Relaxed structures: Pm-3m CsBr(110) on Pnma BaCeO3(001)

2 cells of CsBr(110) on 1 of BaCeO3(001), with [1-10] along [100]; the film is strained by +2.8% and +2.6% in the plane and −1.4% along its normal. The learned potential PET-MAD placed the film on the substrate, for up to three pairs of terminations. DFT then relaxed up to 6 Å on each side of the interface, with the rest of the substrate held and the rest of the film rigid, and the same atoms of each slab alone.

The interface (12 Ba, 12 Br, 12 Ce, 12 Cs and 36 O atoms), relaxed in r2SCAN+rVV10:
84
Lattice="6.2092 0 0 0 8.7649 0 0 0 48" pbc="T T F"
O 4.169 4.437 6.777
O 4.169 8.705 6.775
O 0.321 2.191 7.174
Ba 2.969 2.19 7.505
Ce 6.001 0.055 7.642
Ce 6.003 4.326 7.641
Ba 2.92 6.574 7.604
O 0.187 6.574 7.788
O 1.745 0.226 8.996
O 1.742 4.152 8.997
O 4.987 0.353 9.526
O 4.986 4.032 9.526
O 3.32 6.574 10.223
Ba 0.192 2.193 10.749
Ce 3.11 4.386 10.729
Ba 6.097 6.573 10.741
Ce 3.11 8.762 10.73
O 2.97 2.192 11.223
O 1.368 4.756 12.13
O 1.368 8.392 12.13
O 4.472 4.756 12.493
O 4.472 8.392 12.493
O 6.108 2.191 13.374
Ba 2.965 6.574 13.828
Ce 0 0 13.87
Ba 3.244 2.191 13.911
Ce 0 4.383 13.87
O 0.101 6.574 14.366
O 1.737 0.373 15.246
O 1.737 4.009 15.246
O 4.842 0.373 15.609
O 4.842 4.009 15.609
O 3.206 6.574 16.49
Ba 0.14 2.191 16.945
Ce 3.105 0 16.986
Ce 3.105 4.383 16.986
Ba 6.07 6.574 17.027
O 3.003 2.191 17.482
O 1.368 4.756 18.363
O 1.368 8.392 18.363
O 4.472 4.756 18.726
O 4.472 8.392 18.726
O 6.078 2.192 19.672
Ba 3.258 2.192 20.124
Ce 0.011 4.39 20.109
Ba 2.982 6.574 20.107
Ce 0.011 8.758 20.109
O 0.149 6.574 20.605
O 1.851 0.308 21.338
O 1.852 4.076 21.338
O 4.889 0.21 21.925
O 4.889 4.175 21.925
O 3.232 6.575 22.947
Ce 2.992 0.029 23.218
Ce 2.992 4.356 23.217
Ba 6.035 6.575 23.196
Ba 6.101 2.192 23.256
O 3.298 2.193 23.555
O 1.217 4.456 24.231
O 1.217 8.694 24.231
Br 4.599 4.468 26.088
Br 4.6 8.689 26.088
Cs 1.759 2.195 26.383
Cs 1.602 6.577 26.426
Cs 4.726 2.197 29.198
Cs 4.685 6.579 29.216
Br 1.583 0.016 29.311
Br 1.583 4.377 29.311
Br 4.696 0.003 32.213
Cs 1.591 2.194 32.213
Br 4.696 4.385 32.213
Cs 1.591 6.577 32.213
Br 1.591 0.003 35.191
Cs 4.696 2.194 35.191
Br 1.591 4.385 35.191
Cs 4.696 6.577 35.191
Cs 1.603 2.203 38.18
Br 4.689 4.381 38.183
Cs 1.603 6.585 38.18
Br 4.689 8.763 38.183
Cs 4.694 2.192 41.145
Cs 4.694 6.574 41.145
Br 1.587 -0.001 41.16
Br 1.587 4.382 41.16

The strained slab of Pm-3m CsBr(110) alone (12 Br and 12 Cs atoms), relaxed in r2SCAN+rVV10:
24
Lattice="6.2092 0 0 0 8.7649 0 0 0 28" pbc="T T F"
Br 4.689 4.398 6.52
Br 4.684 0.021 6.552
Cs 1.59 2.195 6.558
Cs 1.58 6.594 6.556
Br 1.6 0.018 9.523
Cs 4.72 2.222 9.529
Br 1.599 4.41 9.51
Cs 4.716 6.589 9.525
Br 4.707 0.013 12.533
Cs 1.602 2.205 12.533
Br 4.707 4.396 12.533
Cs 1.602 6.587 12.533
Br 1.602 0.013 15.511
Cs 4.707 2.205 15.511
Br 1.602 4.396 15.511
Cs 4.707 6.587 15.511
Br 4.699 0.009 18.503
Cs 1.614 2.213 18.5
Br 4.699 4.391 18.503
Cs 1.614 6.596 18.5
Br 1.598 0.01 21.48
Cs 4.705 2.203 21.465
Br 1.598 4.393 21.48
Cs 4.705 6.585 21.465

The interface (12 Ba, 12 Br, 12 Ce, 12 Cs and 36 O atoms), relaxed in r2SCAN+rVV10:
84
Lattice="6.2092 0 0 0 8.7649 0 0 0 48" pbc="T T F"
O 2.114 4.449 6.724
O 2.113 8.697 6.722
O 5.881 2.192 7.151
Ce 0.283 0.072 7.593
Ba 3.258 2.191 7.648
Ce 0.283 4.31 7.595
Ba 3.34 6.573 7.588
O 6.104 6.575 7.817
O 4.644 0.202 9.17
O 4.643 4.18 9.171
O 1.418 0.55 9.342
O 1.416 3.826 9.34
O 2.903 6.573 10.187
Ce 3.075 0.004 10.747
Ba 6.104 2.191 10.726
Ce 3.073 4.38 10.746
Ba 6.164 6.576 10.701
O 3.244 2.191 11.251
O 1.368 4.756 12.14
O 1.368 8.392 12.14
O 4.472 4.756 12.503
O 4.472 8.392 12.503
O 6.108 2.191 13.384
Ba 2.965 6.574 13.838
Ce 0 0 13.88
Ba 3.244 2.191 13.921
Ce 0 4.383 13.88
O 0.101 6.574 14.375
O 1.737 0.373 15.256
O 1.737 4.009 15.256
O 4.842 0.373 15.619
O 4.842 4.009 15.619
O 3.206 6.574 16.5
Ce 3.105 0 16.996
Ba 0.14 2.191 16.955
Ce 3.105 4.383 16.996
Ba 6.07 6.574 17.037
O 3.003 2.191 17.492
O 1.368 4.756 18.373
O 1.368 8.392 18.373
O 4.472 4.756 18.735
O 4.472 8.392 18.735
O 0.142 2.191 19.665
Ce 6.174 -0.001 20.115
Ce 6.174 4.383 20.115
Ba 3.029 6.574 20.145
Ba 3.048 2.191 20.175
O 6.135 6.574 20.648
O 4.565 0.494 21.557
O 4.565 3.889 21.557
O 1.512 0.211 21.772
O 1.512 4.171 21.773
O 3.062 6.574 22.932
Ba 0.089 2.192 23.124
Ba 0.184 6.574 23.233
Ce 3.264 0.04 23.288
Ce 3.264 4.343 23.289
O 2.904 2.192 23.636
O 5.042 4.474 24.297
O 5.042 8.674 24.297
Br 1.695 4.497 26.139
Br 1.695 8.65 26.139
Cs 4.586 2.191 26.412
Cs 4.701 6.573 26.517
Cs 1.59 2.191 29.242
Cs 1.618 6.574 29.281
Br 4.723 0.02 29.368
Br 4.723 4.363 29.368
Br 1.612 0 32.268
Cs 4.717 2.191 32.268
Br 1.612 4.382 32.268
Cs 4.717 6.574 32.268
Br 4.717 0 35.246
Cs 1.612 2.191 35.246
Br 4.717 4.382 35.246
Cs 1.612 6.574 35.246
Cs 4.728 2.2 38.235
Br 1.604 4.378 38.239
Cs 4.728 6.582 38.235
Br 1.604 8.76 38.239
Cs 1.61 2.189 41.2
Br 4.712 4.379 41.215
Cs 1.61 6.572 41.2
Br 4.712 8.761 41.215

The interface (12 Ba, 12 Br, 12 Ce, 12 Cs and 36 O atoms), relaxed in r2SCAN+rVV10:
84
Lattice="6.2092 0 0 0 8.7649 0 0 0 48" pbc="T T F"
O 2.03 4.409 6.504
O 4.265 8.608 6.615
O 5.993 2.202 7.157
Ba 3.218 2.223 7.437
Ce 6.077 0.022 7.517
Ce 0.231 4.331 7.459
Ba 3.081 6.569 7.546
O 0.172 6.567 7.835
O 1.827 0.322 8.763
O 4.578 4.16 8.964
O 1.424 3.908 9.197
O 5.026 0.201 9.424
O 3.132 6.577 10.159
Ce 3.095 0.003 10.604
Ba 0.049 2.192 10.602
Ce 3.088 4.376 10.618
Ba 6.092 6.571 10.618
O 3.117 2.177 11.103
O 1.368 4.756 12.003
O 1.368 8.392 12.003
O 4.472 4.756 12.366
O 4.472 8.392 12.366
O 6.108 2.191 13.247
Ce 0 0 13.742
Ce 0 4.383 13.742
Ba 2.965 6.574 13.701
Ba 3.244 2.191 13.784
O 0.101 6.574 14.238
O 1.737 0.373 15.119
O 1.737 4.009 15.119
O 4.842 0.373 15.482
O 4.842 4.009 15.482
O 3.206 6.574 16.363
Ba 0.14 2.191 16.818
Ce 3.105 0 16.859
Ce 3.105 4.383 16.859
Ba 6.07 6.574 16.9
O 3.003 2.191 17.355
O 1.368 4.756 18.235
O 1.368 8.392 18.235
O 4.472 4.756 18.598
O 4.472 8.392 18.598
O 0.073 2.182 19.637
Ce 6.192 4.398 19.956
Ce 6.201 8.736 19.969
Ba 3.157 2.143 20.086
Ba 3.072 6.551 20.06
O 6.084 6.572 20.375
O 1.834 0.079 21.257
O 4.508 4.025 21.399
O 1.473 4.375 21.69
O 4.799 0.288 21.78
Ba 0.104 2.202 22.86
Ba 0.001 6.503 22.931
O 3.343 6.576 22.872
Ce 2.96 0.014 23.189
O 2.832 2.221 23.164
Ce 3.328 4.356 23.214
O 1.071 8.614 24.026
O 5.226 4.291 24.089
Br 3.501 0.682 26.408
Br 2.776 5.107 26.379
Cs 5.979 3.255 26.649
Cs 0.324 7.663 26.652
Cs 3.091 3.064 29.484
Cs 3.21 7.444 29.495
Br 0.089 0.939 29.576
Br 0.001 5.319 29.564
Br 3.152 0.908 32.492
Cs 0.048 3.099 32.492
Br 3.152 5.29 32.492
Cs 0.048 7.481 32.492
Br 0.048 0.908 35.47
Cs 3.152 3.099 35.47
Br 0.048 5.29 35.47
Cs 3.152 7.481 35.47
Br 3.145 0.903 38.462
Cs 0.059 3.107 38.459
Br 3.145 5.286 38.462
Cs 0.059 7.49 38.459
Br 0.043 0.904 41.438
Cs 3.15 3.097 41.423
Br 0.043 5.287 41.438
Cs 3.15 7.479 41.423
